Relaxed structures from a DFT study of an adlayer of HCOO on Ru(0001)

They can include metastable forms and reference structures, such as a clean host or a free molecule. Learned potentials proposed many of the starting structures, and made any amorphous part.

A slab (C5H5O10Ru64), relaxed in rev-vdW-DF2 with the first 32 atoms held:
84
Lattice="10.8425 0 0 -5.4212 9.3898 0 0 0 25" pbc="T T F"
Ru 0 1.565 6
Ru 2.711 1.565 6
Ru 5.421 1.565 6
Ru 8.132 1.565 6
Ru -1.355 3.912 6
Ru 1.355 3.912 6
Ru 4.066 3.912 6
Ru 6.777 3.912 6
Ru -2.711 6.26 6
Ru 0 6.26 6
Ru 2.711 6.26 6
Ru 5.421 6.26 6
Ru -4.066 8.607 6
Ru -1.355 8.607 6
Ru 1.355 8.607 6
Ru 4.066 8.607 6
Ru 1.355 0.783 8.138
Ru 4.066 0.783 8.138
Ru 6.777 0.783 8.138
Ru 9.487 0.783 8.138
Ru 0 3.13 8.138
Ru 2.711 3.13 8.138
Ru 5.421 3.13 8.138
Ru 8.132 3.13 8.138
Ru -1.355 5.477 8.138
Ru 1.355 5.477 8.138
Ru 4.066 5.477 8.138
Ru 6.777 5.477 8.138
Ru -2.711 7.825 8.138
Ru 0 7.825 8.138
Ru 2.711 7.825 8.138
Ru 5.421 7.825 8.138
Ru 0.009 1.556 10.288
Ru 2.713 1.564 10.282
Ru 5.422 1.564 10.281
Ru 8.137 1.564 10.283
Ru -1.348 3.912 10.284
Ru 1.36 3.909 10.274
Ru 4.078 3.911 10.271
Ru 6.787 3.904 10.261
Ru -2.701 6.26 10.271
Ru 0.012 6.256 10.272
Ru 2.713 6.255 10.271
Ru 5.425 6.262 10.271
Ru -4.056 8.605 10.265
Ru -1.347 8.601 10.266
Ru 1.355 8.607 10.269
Ru 4.069 8.605 10.26
Ru 4.06 0.735 12.338
Ru 9.464 0.747 12.336
Ru 1.355 0.77 12.346
Ru 6.797 0.783 12.335
Ru 0.028 3.112 12.339
Ru 2.753 3.171 12.338
Ru 5.423 3.158 12.336
Ru 8.141 3.166 12.338
Ru -1.357 5.479 12.337
Ru 1.384 5.491 12.307
Ru 4.071 5.526 12.303
Ru 6.75 5.516 12.292
Ru -2.753 7.8 12.302
Ru 0.001 7.817 12.347
Ru 2.72 7.773 12.299
Ru 5.42 7.793 12.311
O 4.105 0.504 14.421
O 9.244 0.64 14.433
O 6.985 0.77 14.418
O 1.247 0.932 14.421
O 0.173 2.932 14.415
O 2.997 3.273 14.429
O 5.263 3.255 14.424
O 8.181 3.409 14.42
O -1.52 5.369 14.425
O -0.179 7.931 14.431
C 8.111 0.714 14.989
C 0.722 1.938 14.978
C 4.133 3.239 14.989
C -2.092 4.389 14.985
C -0.74 8.918 14.987
H 8.102 0.711 16.096
H 0.738 1.951 16.083
H 4.135 3.219 16.095
H -2.111 4.397 16.09
H -0.744 8.923 16.093

A slab (C5H5O10Ru64), relaxed in rev-vdW-DF2 with the first 32 atoms held:
84
Lattice="10.8425 0 0 -5.4212 9.3898 0 0 0 25" pbc="T T F"
Ru 0 1.565 6
Ru 2.711 1.565 6
Ru 5.421 1.565 6
Ru 8.132 1.565 6
Ru -1.355 3.912 6
Ru 1.355 3.912 6
Ru 4.066 3.912 6
Ru 6.777 3.912 6
Ru -2.711 6.26 6
Ru 0 6.26 6
Ru 2.711 6.26 6
Ru 5.421 6.26 6
Ru -4.066 8.607 6
Ru -1.355 8.607 6
Ru 1.355 8.607 6
Ru 4.066 8.607 6
Ru 1.355 0.783 8.138
Ru 4.066 0.783 8.138
Ru 6.777 0.783 8.138
Ru 9.487 0.783 8.138
Ru 0 3.13 8.138
Ru 2.711 3.13 8.138
Ru 5.421 3.13 8.138
Ru 8.132 3.13 8.138
Ru -1.355 5.477 8.138
Ru 1.355 5.477 8.138
Ru 4.066 5.477 8.138
Ru 6.777 5.477 8.138
Ru -2.711 7.825 8.138
Ru 0 7.825 8.138
Ru 2.711 7.825 8.138
Ru 5.421 7.825 8.138
Ru 0.008 1.558 10.287
Ru 2.714 1.562 10.282
Ru 5.422 1.564 10.28
Ru 8.139 1.561 10.269
Ru -1.348 3.913 10.271
Ru 1.353 3.905 10.278
Ru 4.083 3.912 10.273
Ru 6.791 3.905 10.263
Ru -2.7 6.256 10.275
Ru 0.009 6.253 10.267
Ru 2.714 6.254 10.274
Ru 5.426 6.262 10.259
Ru -4.06 8.599 10.269
Ru -1.351 8.605 10.27
Ru 1.359 8.603 10.282
Ru 4.071 8.609 10.268
Ru 4.059 0.743 12.334
Ru 1.348 0.777 12.347
Ru 6.798 0.803 12.333
Ru 9.462 0.775 12.339
Ru -0.001 3.118 12.348
Ru 2.76 3.156 12.328
Ru 5.442 3.156 12.337
Ru 8.143 3.176 12.302
Ru -1.383 5.474 12.308
Ru 1.362 5.477 12.333
Ru 4.115 5.504 12.288
Ru 6.795 5.493 12.312
Ru -2.742 7.783 12.303
Ru -0.042 7.82 12.338
Ru 2.724 7.78 12.34
Ru 5.44 7.794 12.306
O 4.088 0.538 14.418
O 9.235 0.77 14.426
O 6.975 0.858 14.422
O 1.233 0.968 14.419
O 0.132 2.956 14.416
O 3.024 3.248 14.411
O 5.291 3.255 14.431
O 1.461 5.609 14.414
O 2.68 7.521 14.436
O -0.258 7.936 14.434
C 8.104 0.793 14.989
C 0.7 1.972 14.976
C 4.153 3.227 14.983
C 2.042 6.572 14.986
C -0.784 8.944 14.99
H 8.103 0.773 16.094
H 0.727 1.989 16.081
H 4.142 3.208 16.089
H 2.011 6.577 16.092
H -0.784 8.954 16.096

A slab (C5H5O10Ru64), relaxed in rev-vdW-DF2 with the first 32 atoms held:
84
Lattice="10.8425 0 0 -5.4212 9.3898 0 0 0 25" pbc="T T F"
Ru 0 1.565 6
Ru 2.711 1.565 6
Ru 5.421 1.565 6
Ru 8.132 1.565 6
Ru -1.355 3.912 6
Ru 1.355 3.912 6
Ru 4.066 3.912 6
Ru 6.777 3.912 6
Ru -2.711 6.26 6
Ru 0 6.26 6
Ru 2.711 6.26 6
Ru 5.421 6.26 6
Ru -4.066 8.607 6
Ru -1.355 8.607 6
Ru 1.355 8.607 6
Ru 4.066 8.607 6
Ru 1.355 0.783 8.138
Ru 4.066 0.783 8.138
Ru 6.777 0.783 8.138
Ru 9.487 0.783 8.138
Ru 0 3.13 8.138
Ru 2.711 3.13 8.138
Ru 5.421 3.13 8.138
Ru 8.132 3.13 8.138
Ru -1.355 5.477 8.138
Ru 1.355 5.477 8.138
Ru 4.066 5.477 8.138
Ru 6.777 5.477 8.138
Ru -2.711 7.825 8.138
Ru 0 7.825 8.138
Ru 2.711 7.825 8.138
Ru 5.421 7.825 8.138
Ru 0.003 1.564 10.271
Ru 2.714 1.557 10.282
Ru 5.426 1.567 10.257
Ru 8.14 1.555 10.266
Ru -1.352 3.909 10.282
Ru 1.36 3.909 10.286
Ru 4.07 3.911 10.272
Ru 6.783 3.908 10.28
Ru -2.713 6.253 10.279
Ru 0.007 6.258 10.273
Ru 2.72 6.254 10.269
Ru 5.427 6.268 10.27
Ru -4.059 8.6 10.275
Ru -1.351 8.608 10.277
Ru 1.361 8.605 10.263
Ru 4.076 8.6 10.274
Ru 9.454 0.738 12.302
Ru 1.311 0.781 12.34
Ru 4.088 0.766 12.349
Ru 6.789 0.761 12.303
Ru -0.009 3.094 12.337
Ru 2.745 3.143 12.34
Ru 5.428 3.099 12.29
Ru 8.11 3.115 12.343
Ru -1.325 5.498 12.329
Ru 1.343 5.511 12.338
Ru 4.073 5.483 12.342
Ru 6.773 5.459 12.34
Ru -2.698 7.832 12.338
Ru 2.718 7.848 12.309
Ru 5.399 7.838 12.312
Ru 0.042 7.853 12.289
O 4.05 0.535 14.441
O 1.113 0.907 14.434
O 0.017 2.887 14.427
O 7.907 3.244 14.432
O 2.929 3.298 14.428
O 4.014 5.291 14.428
O 6.851 5.255 14.413
O -1.119 5.56 14.416
O 1.144 5.623 14.436
O -2.569 7.994 14.417
C 0.579 1.907 14.995
C 3.456 4.307 14.989
C 7.4 4.269 14.982
C 0.006 5.566 14.989
C -1.997 8.968 14.988
H 0.584 1.913 16.101
H 3.442 4.315 16.095
H 7.418 4.29 16.088
H -0.004 5.545 16.095
H -2.028 8.971 16.093

A slab (C6H6O12Ru64), relaxed in rev-vdW-DF2 with the first 32 atoms held:
88
Lattice="10.8425 0 0 -5.4212 9.3898 0 0 0 25" pbc="T T F"
Ru 0 1.565 6
Ru 2.711 1.565 6
Ru 5.421 1.565 6
Ru 8.132 1.565 6
Ru -1.355 3.912 6
Ru 1.355 3.912 6
Ru 4.066 3.912 6
Ru 6.777 3.912 6
Ru -2.711 6.26 6
Ru 0 6.26 6
Ru 2.711 6.26 6
Ru 5.421 6.26 6
Ru -4.066 8.607 6
Ru -1.355 8.607 6
Ru 1.355 8.607 6
Ru 4.066 8.607 6
Ru 1.355 0.783 8.138
Ru 4.066 0.783 8.138
Ru 6.777 0.783 8.138
Ru 9.487 0.783 8.138
Ru 0 3.13 8.138
Ru 2.711 3.13 8.138
Ru 5.421 3.13 8.138
Ru 8.132 3.13 8.138
Ru -1.355 5.477 8.138
Ru 1.355 5.477 8.138
Ru 4.066 5.477 8.138
Ru 6.777 5.477 8.138
Ru -2.711 7.825 8.138
Ru 0 7.825 8.138
Ru 2.711 7.825 8.138
Ru 5.421 7.825 8.138
Ru 0.008 1.557 10.284
Ru 2.715 1.563 10.28
Ru 5.423 1.564 10.278
Ru 8.136 1.564 10.282
Ru -1.347 3.913 10.282
Ru 1.356 3.904 10.275
Ru 4.078 3.91 10.271
Ru 6.79 3.903 10.259
Ru -2.7 6.258 10.268
Ru 0.009 6.257 10.276
Ru 2.714 6.253 10.271
Ru 5.425 6.263 10.264
Ru -4.06 8.602 10.27
Ru -1.35 8.605 10.264
Ru 1.36 8.605 10.281
Ru 4.071 8.61 10.265
Ru 4.058 0.744 12.331
Ru 1.352 0.771 12.341
Ru 6.794 0.79 12.334
Ru 9.463 0.764 12.334
Ru 0.021 3.102 12.337
Ru 2.757 3.152 12.326
Ru 5.429 3.158 12.331
Ru 8.141 3.169 12.335
Ru -1.367 5.484 12.331
Ru 1.371 5.476 12.326
Ru 4.109 5.5 12.284
Ru 6.749 5.517 12.287
Ru -2.752 7.8 12.297
Ru -0.032 7.836 12.332
Ru 2.724 7.778 12.334
Ru 5.437 7.799 12.299
O 4.089 0.538 14.418
O 9.243 0.726 14.414
O 6.981 0.802 14.41
O 1.242 0.926 14.417
O 0.171 2.927 14.404
O 3.012 3.232 14.41
O 5.277 3.256 14.421
O 8.179 3.425 14.417
O -1.534 5.39 14.415
O 1.475 5.593 14.403
O 2.696 7.502 14.431
O -0.225 7.953 14.417
C 8.111 0.76 14.974
C 0.716 1.935 14.97
C 4.143 3.216 14.977
C -2.094 4.406 14.978
C 2.054 6.554 14.977
C -0.765 8.949 14.981
H 8.109 0.752 16.08
H 0.73 1.95 16.076
H 4.137 3.191 16.083
H -2.105 4.414 16.084
H 2.019 6.559 16.083
H -0.759 8.951 16.087

A slab (C6H6O12Ru64), relaxed in rev-vdW-DF2 with the first 32 atoms held:
88
Lattice="10.8425 0 0 -5.4212 9.3898 0 0 0 25" pbc="T T F"
Ru 0 1.565 6
Ru 2.711 1.565 6
Ru 5.421 1.565 6
Ru 8.132 1.565 6
Ru -1.355 3.912 6
Ru 1.355 3.912 6
Ru 4.066 3.912 6
Ru 6.777 3.912 6
Ru -2.711 6.26 6
Ru 0 6.26 6
Ru 2.711 6.26 6
Ru 5.421 6.26 6
Ru -4.066 8.607 6
Ru -1.355 8.607 6
Ru 1.355 8.607 6
Ru 4.066 8.607 6
Ru 1.355 0.783 8.138
Ru 4.066 0.783 8.138
Ru 6.777 0.783 8.138
Ru 9.487 0.783 8.138
Ru 0 3.13 8.138
Ru 2.711 3.13 8.138
Ru 5.421 3.13 8.138
Ru 8.132 3.13 8.138
Ru -1.355 5.477 8.138
Ru 1.355 5.477 8.138
Ru 4.066 5.477 8.138
Ru 6.777 5.477 8.138
Ru -2.711 7.825 8.138
Ru 0 7.825 8.138
Ru 2.711 7.825 8.138
Ru 5.421 7.825 8.138
Ru 0.007 1.562 10.284
Ru 2.715 1.565 10.282
Ru 5.423 1.565 10.28
Ru 8.141 1.563 10.266
Ru -1.347 3.915 10.269
Ru 1.354 3.908 10.277
Ru 4.08 3.909 10.276
Ru 6.79 3.903 10.264
Ru -2.701 6.261 10.268
Ru 0.008 6.256 10.264
Ru 2.712 6.257 10.269
Ru 5.424 6.261 10.251
Ru -4.059 8.602 10.286
Ru -1.355 8.602 10.286
Ru 1.357 8.604 10.282
Ru 4.069 8.609 10.276
Ru 1.35 0.808 12.34
Ru 4.069 0.756 12.334
Ru 6.805 0.809 12.327
Ru 9.461 0.785 12.333
Ru -0.003 3.129 12.342
Ru 2.759 3.16 12.327
Ru 5.439 3.153 12.333
Ru 8.146 3.177 12.295
Ru 6.797 5.441 12.283
Ru -1.376 5.463 12.301
Ru 1.36 5.48 12.333
Ru 4.099 5.487 12.279
Ru -2.742 7.789 12.342
Ru -0.028 7.826 12.338
Ru 2.709 7.784 12.332
Ru 5.425 7.804 12.33
O 4.149 0.582 14.411
O 9.254 0.789 14.417
O 6.996 0.892 14.418
O 1.252 1.022 14.411
O 0.124 2.992 14.416
O 3.029 3.265 14.413
O 5.295 3.301 14.43
O 1.462 5.618 14.415
O 2.667 7.539 14.418
O -3.007 7.665 14.435
O 5.569 7.685 14.419
O -0.178 7.988 14.419
C 8.125 0.815 14.982
C 0.706 2.018 14.973
C 4.158 3.264 14.983
C 2.037 6.591 14.977
C -4.145 7.678 14.989
C -0.721 8.986 14.977
H 8.125 0.789 16.087
H 0.738 2.033 16.078
H 4.148 3.258 16.09
H 2.008 6.608 16.083
H -4.153 7.659 16.096
H -0.718 8.992 16.083

A slab (C6H6O12Ru64), relaxed in rev-vdW-DF2 with the first 32 atoms held:
88
Lattice="10.8425 0 0 -5.4212 9.3898 0 0 0 25" pbc="T T F"
Ru 0 1.565 6
Ru 2.711 1.565 6
Ru 5.421 1.565 6
Ru 8.132 1.565 6
Ru -1.355 3.912 6
Ru 1.355 3.912 6
Ru 4.066 3.912 6
Ru 6.777 3.912 6
Ru -2.711 6.26 6
Ru 0 6.26 6
Ru 2.711 6.26 6
Ru 5.421 6.26 6
Ru -4.066 8.607 6
Ru -1.355 8.607 6
Ru 1.355 8.607 6
Ru 4.066 8.607 6
Ru 1.355 0.783 8.138
Ru 4.066 0.783 8.138
Ru 6.777 0.783 8.138
Ru 9.487 0.783 8.138
Ru 0 3.13 8.138
Ru 2.711 3.13 8.138
Ru 5.421 3.13 8.138
Ru 8.132 3.13 8.138
Ru -1.355 5.477 8.138
Ru 1.355 5.477 8.138
Ru 4.066 5.477 8.138
Ru 6.777 5.477 8.138
Ru -2.711 7.825 8.138
Ru 0 7.825 8.138
Ru 2.711 7.825 8.138
Ru 5.421 7.825 8.138
Ru 0.004 1.564 10.272
Ru 2.715 1.558 10.28
Ru 5.43 1.567 10.26
Ru 8.139 1.557 10.26
Ru -1.354 3.912 10.281
Ru 1.359 3.91 10.285
Ru 4.069 3.907 10.271
Ru 6.785 3.91 10.28
Ru -2.714 6.254 10.28
Ru 0.008 6.258 10.271
Ru 2.719 6.258 10.281
Ru 5.428 6.265 10.279
Ru -4.053 8.598 10.279
Ru -1.353 8.606 10.279
Ru 1.356 8.604 10.26
Ru 4.073 8.601 10.28
Ru 1.326 0.794 12.329
Ru 4.089 0.767 12.341
Ru 6.779 0.779 12.288
Ru 9.458 0.789 12.286
Ru -0.009 3.1 12.333
Ru 2.739 3.134 12.332
Ru 5.43 3.098 12.286
Ru 8.11 3.117 12.344
Ru 4.072 5.442 12.328
Ru -1.325 5.5 12.328
Ru 1.339 5.499 12.336
Ru 6.776 5.452 12.337
Ru -2.686 7.833 12.338
Ru 0.026 7.85 12.285
Ru 2.717 7.85 12.343
Ru 5.406 7.836 12.339
O 4.07 0.539 14.435
O 1.156 0.942 14.417
O 0.01 2.894 14.425
O 7.912 3.249 14.437
O 2.911 3.255 14.424
O 4.03 5.223 14.415
O 6.85 5.257 14.411
O -1.116 5.567 14.417
O 1.147 5.591 14.426
O 2.924 7.948 14.436
O 5.195 7.877 14.411
O -2.547 7.998 14.412
C 0.604 1.926 14.984
C 3.452 4.254 14.983
C 7.399 4.274 14.982
C 0.012 5.557 14.985
C 4.067 7.887 14.982
C -1.977 8.971 14.982
H 0.621 1.931 16.09
H 3.437 4.268 16.089
H 7.413 4.297 16.088
H 0.007 5.54 16.091
H 4.08 7.866 16.089
H -2.005 8.974 16.088

A slab (C6H6O12Ru64), relaxed in rev-vdW-DF2 with the first 32 atoms held:
88
Lattice="10.8425 0 0 -5.4212 9.3898 0 0 0 25" pbc="T T F"
Ru 0 1.565 6
Ru 2.711 1.565 6
Ru 5.421 1.565 6
Ru 8.132 1.565 6
Ru -1.355 3.912 6
Ru 1.355 3.912 6
Ru 4.066 3.912 6
Ru 6.777 3.912 6
Ru -2.711 6.26 6
Ru 0 6.26 6
Ru 2.711 6.26 6
Ru 5.421 6.26 6
Ru -4.066 8.607 6
Ru -1.355 8.607 6
Ru 1.355 8.607 6
Ru 4.066 8.607 6
Ru 1.355 0.783 8.138
Ru 4.066 0.783 8.138
Ru 6.777 0.783 8.138
Ru 9.487 0.783 8.138
Ru 0 3.13 8.138
Ru 2.711 3.13 8.138
Ru 5.421 3.13 8.138
Ru 8.132 3.13 8.138
Ru -1.355 5.477 8.138
Ru 1.355 5.477 8.138
Ru 4.066 5.477 8.138
Ru 6.777 5.477 8.138
Ru -2.711 7.825 8.138
Ru 0 7.825 8.138
Ru 2.711 7.825 8.138
Ru 5.421 7.825 8.138
Ru 0.004 1.557 10.282
Ru 2.715 1.561 10.267
Ru 5.425 1.559 10.275
Ru 8.137 1.566 10.284
Ru -1.349 3.913 10.284
Ru 1.354 3.91 10.271
Ru 4.078 3.91 10.279
Ru 6.78 3.902 10.26
Ru -2.698 6.26 10.268
Ru 0.009 6.256 10.277
Ru 2.72 6.255 10.284
Ru 5.418 6.263 10.271
Ru -4.063 8.6 10.271
Ru -1.355 8.61 10.263
Ru 1.361 8.605 10.283
Ru 4.068 8.608 10.266
Ru 1.356 0.775 12.336
Ru 4.055 0.769 12.33
Ru 6.801 0.792 12.335
Ru 9.468 0.767 12.337
Ru 0.028 3.107 12.335
Ru 2.716 3.134 12.283
Ru 5.419 3.134 12.332
Ru 8.137 3.176 12.338
Ru -1.364 5.487 12.334
Ru 1.372 5.476 12.331
Ru 4.103 5.457 12.34
Ru 6.78 5.529 12.278
Ru -2.754 7.801 12.296
Ru -0.041 7.846 12.331
Ru 2.713 7.788 12.337
Ru 5.442 7.815 12.301
O 4.088 0.6 14.411
O 9.259 0.745 14.419
O 6.996 0.82 14.408
O 1.285 0.939 14.427
O 0.252 2.958 14.419
O 5.293 3.24 14.422
O 8.197 3.435 14.429
O 4.336 5.293 14.449
O -1.512 5.398 14.421
O 1.476 5.598 14.407
O 2.613 7.56 14.415
O -0.258 7.995 14.413
C 8.123 0.774 14.975
C 0.762 1.945 14.984
C 4.826 4.261 14.998
C -2.066 4.413 14.987
C 2.026 6.585 14.972
C -0.782 9.003 14.974
H 8.118 0.761 16.081
H 0.766 1.951 16.09
H 4.85 4.256 16.105
H -2.062 4.416 16.094
H 2.001 6.594 16.078
H -0.775 9.008 16.08

A slab (C7H7O14Ru64), relaxed in rev-vdW-DF2 with the first 32 atoms held:
92
Lattice="10.8425 0 0 -5.4212 9.3898 0 0 0 25" pbc="T T F"
Ru 0 1.565 6
Ru 2.711 1.565 6
Ru 5.421 1.565 6
Ru 8.132 1.565 6
Ru -1.355 3.912 6
Ru 1.355 3.912 6
Ru 4.066 3.912 6
Ru 6.777 3.912 6
Ru -2.711 6.26 6
Ru 0 6.26 6
Ru 2.711 6.26 6
Ru 5.421 6.26 6
Ru -4.066 8.607 6
Ru -1.355 8.607 6
Ru 1.355 8.607 6
Ru 4.066 8.607 6
Ru 1.355 0.783 8.138
Ru 4.066 0.783 8.138
Ru 6.777 0.783 8.138
Ru 9.487 0.783 8.138
Ru 0 3.13 8.138
Ru 2.711 3.13 8.138
Ru 5.421 3.13 8.138
Ru 8.132 3.13 8.138
Ru -1.355 5.477 8.138
Ru 1.355 5.477 8.138
Ru 4.066 5.477 8.138
Ru 6.777 5.477 8.138
Ru -2.711 7.825 8.138
Ru 0 7.825 8.138
Ru 2.711 7.825 8.138
Ru 5.421 7.825 8.138
Ru 0.007 1.56 10.281
Ru 2.716 1.563 10.279
Ru 5.423 1.564 10.277
Ru 8.137 1.565 10.28
Ru -1.346 3.912 10.276
Ru 1.356 3.906 10.271
Ru 4.077 3.907 10.272
Ru 6.789 3.899 10.264
Ru -2.7 6.263 10.263
Ru 0.008 6.259 10.273
Ru 2.713 6.255 10.267
Ru 5.422 6.262 10.258
Ru -4.061 8.604 10.281
Ru -1.355 8.602 10.282
Ru 1.358 8.605 10.281
Ru 4.068 8.609 10.273
Ru 1.354 0.801 12.331
Ru 4.069 0.756 12.33
Ru 6.799 0.794 12.328
Ru 9.463 0.774 12.329
Ru 0.021 3.111 12.328
Ru 2.756 3.154 12.323
Ru 5.426 3.153 12.325
Ru 8.144 3.168 12.328
Ru -1.358 5.477 12.322
Ru 1.371 5.479 12.322
Ru 4.094 5.483 12.274
Ru 6.752 5.467 12.264
Ru -2.751 7.802 12.335
Ru -0.022 7.839 12.332
Ru 2.708 7.782 12.326
Ru 5.421 7.808 12.322
O 4.154 0.584 14.408
O 6.998 0.827 14.403
O 9.259 0.752 14.404
O 1.264 0.983 14.406
O 0.166 2.963 14.4
O 3.018 3.248 14.41
O 5.283 3.315 14.415
O 8.174 3.44 14.412
O -1.461 5.357 14.398
O 1.483 5.597 14.399
O 2.672 7.525 14.411
O -3.022 7.715 14.422
O 5.555 7.674 14.414
O -0.169 7.992 14.405
C 8.129 0.78 14.967
C 0.725 1.981 14.965
C 4.149 3.264 14.974
C -2.05 4.397 14.966
C 2.047 6.573 14.966
C -4.157 7.704 14.98
C -0.714 8.985 14.968
H 8.127 0.768 16.073
H 0.742 1.994 16.07
H 4.147 3.261 16.081
H -2.043 4.401 16.073
H 2.013 6.586 16.072
H -4.16 7.696 16.087
H -0.709 8.985 16.074

A slab (C7H7O14Ru64), relaxed in rev-vdW-DF2 with the first 32 atoms held:
92
Lattice="10.8425 0 0 -5.4212 9.3898 0 0 0 25" pbc="T T F"
Ru 0 1.565 6
Ru 2.711 1.565 6
Ru 5.421 1.565 6
Ru 8.132 1.565 6
Ru -1.355 3.912 6
Ru 1.355 3.912 6
Ru 4.066 3.912 6
Ru 6.777 3.912 6
Ru -2.711 6.26 6
Ru 0 6.26 6
Ru 2.711 6.26 6
Ru 5.421 6.26 6
Ru -4.066 8.607 6
Ru -1.355 8.607 6
Ru 1.355 8.607 6
Ru 4.066 8.607 6
Ru 1.355 0.783 8.138
Ru 4.066 0.783 8.138
Ru 6.777 0.783 8.138
Ru 9.487 0.783 8.138
Ru 0 3.13 8.138
Ru 2.711 3.13 8.138
Ru 5.421 3.13 8.138
Ru 8.132 3.13 8.138
Ru -1.355 5.477 8.138
Ru 1.355 5.477 8.138
Ru 4.066 5.477 8.138
Ru 6.777 5.477 8.138
Ru -2.711 7.825 8.138
Ru 0 7.825 8.138
Ru 2.711 7.825 8.138
Ru 5.421 7.825 8.138
Ru 0.006 1.557 10.28
Ru 2.715 1.564 10.276
Ru 5.423 1.562 10.277
Ru 8.136 1.565 10.282
Ru -1.348 3.911 10.28
Ru 1.355 3.903 10.271
Ru 4.079 3.907 10.271
Ru 6.791 3.906 10.274
Ru -2.705 6.255 10.27
Ru 0.009 6.255 10.272
Ru 2.711 6.253 10.271
Ru 5.423 6.261 10.268
Ru -4.063 8.603 10.267
Ru -1.349 8.604 10.273
Ru 1.359 8.603 10.281
Ru 4.07 8.613 10.273
Ru 4.06 0.747 12.325
Ru 1.36 0.783 12.328
Ru 6.795 0.788 12.329
Ru 9.459 0.776 12.332
Ru 0.023 3.1 12.331
Ru 2.757 3.15 12.321
Ru 5.426 3.136 12.323
Ru 8.15 3.162 12.335
Ru -1.359 5.478 12.325
Ru 1.366 5.472 12.321
Ru 4.068 5.478 12.272
Ru 6.749 5.507 12.324
Ru -2.711 7.824 12.281
Ru -0.029 7.831 12.327
Ru 2.709 7.781 12.324
Ru 5.424 7.821 12.32
O 4.082 0.529 14.415
O 9.243 0.736 14.403
O 6.981 0.794 14.406
O 1.276 0.936 14.398
O 0.186 2.924 14.399
O 3.018 3.241 14.409
O 5.283 3.18 14.404
O 8.237 3.389 14.404
O -1.46 5.346 14.4
O 1.464 5.582 14.399
O 6.565 5.709 14.428
O 2.665 7.504 14.415
O 5.516 7.716 14.413
O -0.232 7.945 14.415
C 8.114 0.758 14.967
C 0.741 1.934 14.959
C 4.153 3.176 14.967
C -2.035 4.369 14.963
C 2.03 6.554 14.967
C 6.051 6.726 14.982
C -0.768 8.942 14.978
H 8.115 0.746 16.073
H 0.756 1.942 16.065
H 4.154 3.137 16.073
H -2.04 4.374 16.068
H 1.989 6.569 16.073
H 6.072 6.745 16.09
H -0.756 8.949 16.084

A slab (C7H7O14Ru64), relaxed in rev-vdW-DF2 with the first 32 atoms held:
92
Lattice="10.8425 0 0 -5.4212 9.3898 0 0 0 25" pbc="T T F"
Ru 0 1.565 6
Ru 2.711 1.565 6
Ru 5.421 1.565 6
Ru 8.132 1.565 6
Ru -1.355 3.912 6
Ru 1.355 3.912 6
Ru 4.066 3.912 6
Ru 6.777 3.912 6
Ru -2.711 6.26 6
Ru 0 6.26 6
Ru 2.711 6.26 6
Ru 5.421 6.26 6
Ru -4.066 8.607 6
Ru -1.355 8.607 6
Ru 1.355 8.607 6
Ru 4.066 8.607 6
Ru 1.355 0.783 8.138
Ru 4.066 0.783 8.138
Ru 6.777 0.783 8.138
Ru 9.487 0.783 8.138
Ru 0 3.13 8.138
Ru 2.711 3.13 8.138
Ru 5.421 3.13 8.138
Ru 8.132 3.13 8.138
Ru -1.355 5.477 8.138
Ru 1.355 5.477 8.138
Ru 4.066 5.477 8.138
Ru 6.777 5.477 8.138
Ru -2.711 7.825 8.138
Ru 0 7.825 8.138
Ru 2.711 7.825 8.138
Ru 5.421 7.825 8.138
Ru 0.008 1.564 10.276
Ru 2.717 1.563 10.277
Ru 5.424 1.56 10.28
Ru 8.136 1.567 10.279
Ru -1.352 3.902 10.266
Ru 1.353 3.91 10.277
Ru 4.071 3.908 10.27
Ru 6.78 3.91 10.277
Ru -2.711 6.261 10.268
Ru 0.012 6.26 10.269
Ru 2.716 6.253 10.273
Ru 5.421 6.255 10.263
Ru -4.059 8.594 10.278
Ru -1.354 8.607 10.278
Ru 1.365 8.606 10.276
Ru 4.076 8.608 10.274
Ru 1.35 0.739 12.327
Ru 4.072 0.802 12.331
Ru 6.803 0.779 12.328
Ru 9.469 0.793 12.325
Ru 0.003 3.137 12.329
Ru 2.675 3.141 12.328
Ru 5.4 3.118 12.328
Ru 8.129 3.171 12.33
Ru -1.337 5.467 12.273
Ru 1.367 5.497 12.327
Ru 4.076 5.464 12.29
Ru 6.774 5.468 12.325
Ru -2.676 7.801 12.331
Ru -0.013 7.828 12.32
Ru 2.729 7.789 12.319
Ru 5.428 7.819 12.326
O 1.251 0.518 14.399
O 7.009 0.776 14.409
O 9.27 0.832 14.396
O 4.161 0.988 14.405
O 5.237 2.982 14.41
O 2.417 3.132 14.406
O 0.151 3.179 14.403
O 8.097 3.458 14.416
O 6.842 5.344 14.408
O 1.51 5.67 14.423
O 2.74 7.565 14.405
O -2.431 7.691 14.419
O -0.175 7.814 14.412
O 5.546 7.94 14.395
C 8.144 0.8 14.965
C 4.684 1.99 14.97
C 1.282 3.135 14.965
C 7.459 4.399 14.974
C 2.116 6.628 14.979
C -1.302 7.766 14.98
C -4.743 8.925 14.958
H 8.153 0.797 16.072
H 4.661 1.999 16.075
H 1.28 3.105 16.071
H 7.455 4.402 16.081
H 2.119 6.64 16.085
H -1.3 7.771 16.087
H -4.753 8.929 16.064
